Relaxed structures: Al(001) on MgO(001) (rock salt structure)

The metal film is strained to fit the substrate, and the learned potential PET-MAD placed it. DFT then relaxed the substrate's upper half and the film's two nearest planes, with the rest of the film rigid.

The substrate's slab alone (36 Mg and 36 O atoms), relaxed in r2SCAN+rVV10:
72
Lattice="8.8994 0 0 0 8.8994 0 0 0 26.6894" pbc="T T F"
Mg 0 0 5.54
Mg 2.966 0 5.54
Mg 5.933 0 5.54
O 1.483 1.483 5.5
O 4.45 1.483 5.5
O 7.416 1.483 5.5
Mg 0 2.966 5.54
Mg 2.966 2.966 5.54
Mg 5.933 2.966 5.54
O 1.483 4.45 5.5
O 4.45 4.45 5.5
O 7.416 4.45 5.5
Mg 0 5.933 5.54
Mg 2.966 5.933 5.54
Mg 5.933 5.933 5.54
O 1.483 7.416 5.5
O 4.45 7.416 5.5
O 7.416 7.416 5.5
O 0 0 7.622
O 2.966 0 7.622
O 5.933 0 7.622
Mg 1.483 1.483 7.622
Mg 4.45 1.483 7.622
Mg 7.416 1.483 7.622
O 0 2.966 7.622
O 2.966 2.966 7.622
O 5.933 2.966 7.622
Mg 1.483 4.45 7.622
Mg 4.45 4.45 7.622
Mg 7.416 4.45 7.622
O 0 5.933 7.622
O 2.966 5.933 7.622
O 5.933 5.933 7.622
Mg 1.483 7.416 7.622
Mg 4.45 7.416 7.622
Mg 7.416 7.416 7.622
Mg 0 0 9.72
Mg 2.966 0 9.72
Mg 5.933 0 9.72
O 1.483 1.483 9.72
O 4.45 1.483 9.72
O 7.416 1.483 9.72
Mg 0 2.966 9.72
Mg 2.966 2.966 9.72
Mg 5.933 2.966 9.72
O 1.483 4.45 9.72
O 4.45 4.45 9.72
O 7.416 4.45 9.72
Mg 0 5.933 9.72
Mg 2.966 5.933 9.72
Mg 5.933 5.933 9.72
O 1.483 7.416 9.72
O 4.45 7.416 9.72
O 7.416 7.416 9.72
O 0 0 11.841
O 2.966 0 11.841
O 5.933 0 11.841
Mg 1.483 1.483 11.801
Mg 4.45 1.483 11.801
Mg 7.416 1.483 11.801
O 0 2.966 11.841
O 2.966 2.966 11.841
O 5.933 2.966 11.841
Mg 1.483 4.45 11.801
Mg 4.45 4.45 11.801
Mg 7.416 4.45 11.801
O 0 5.933 11.841
O 2.966 5.933 11.841
O 5.933 5.933 11.841
Mg 1.483 7.416 11.801
Mg 4.45 7.416 11.801
Mg 7.416 7.416 11.801

The strained film alone (40 Al atoms), relaxed in r2SCAN+rVV10:
40
Lattice="8.8994 0 0 0 8.8994 0 0 0 26.6894" pbc="T T F"
Al 4.777 0.622 14.081
Al 7.447 1.512 14.081
Al 1.217 2.402 14.081
Al 3.887 3.292 14.081
Al 6.557 4.182 14.081
Al 0.327 5.072 14.081
Al 2.997 5.962 14.081
Al 5.667 6.851 14.081
Al 8.337 7.741 14.081
Al 2.107 8.631 14.081
Al 0.328 0.622 16.123
Al 2.997 1.512 16.123
Al 5.667 2.402 16.123
Al 8.337 3.292 16.123
Al 2.107 4.182 16.123
Al 4.777 5.072 16.122
Al 7.447 5.962 16.123
Al 1.218 6.852 16.123
Al 3.887 7.742 16.123
Al 6.557 8.631 16.122
Al 4.779 0.621 18.13
Al 7.448 1.511 18.13
Al 1.219 2.401 18.13
Al 3.889 3.291 18.13
Al 6.559 4.181 18.13
Al 0.329 5.071 18.13
Al 2.999 5.961 18.13
Al 5.668 6.851 18.13
Al 8.338 7.741 18.13
Al 2.109 8.631 18.13
Al 0.329 0.621 20.125
Al 2.999 1.511 20.125
Al 5.669 2.401 20.125
Al 8.338 3.291 20.125
Al 2.109 4.181 20.125
Al 4.779 5.071 20.125
Al 7.449 5.961 20.125
Al 1.219 6.851 20.125
Al 3.889 7.741 20.125
Al 6.559 8.63 20.125
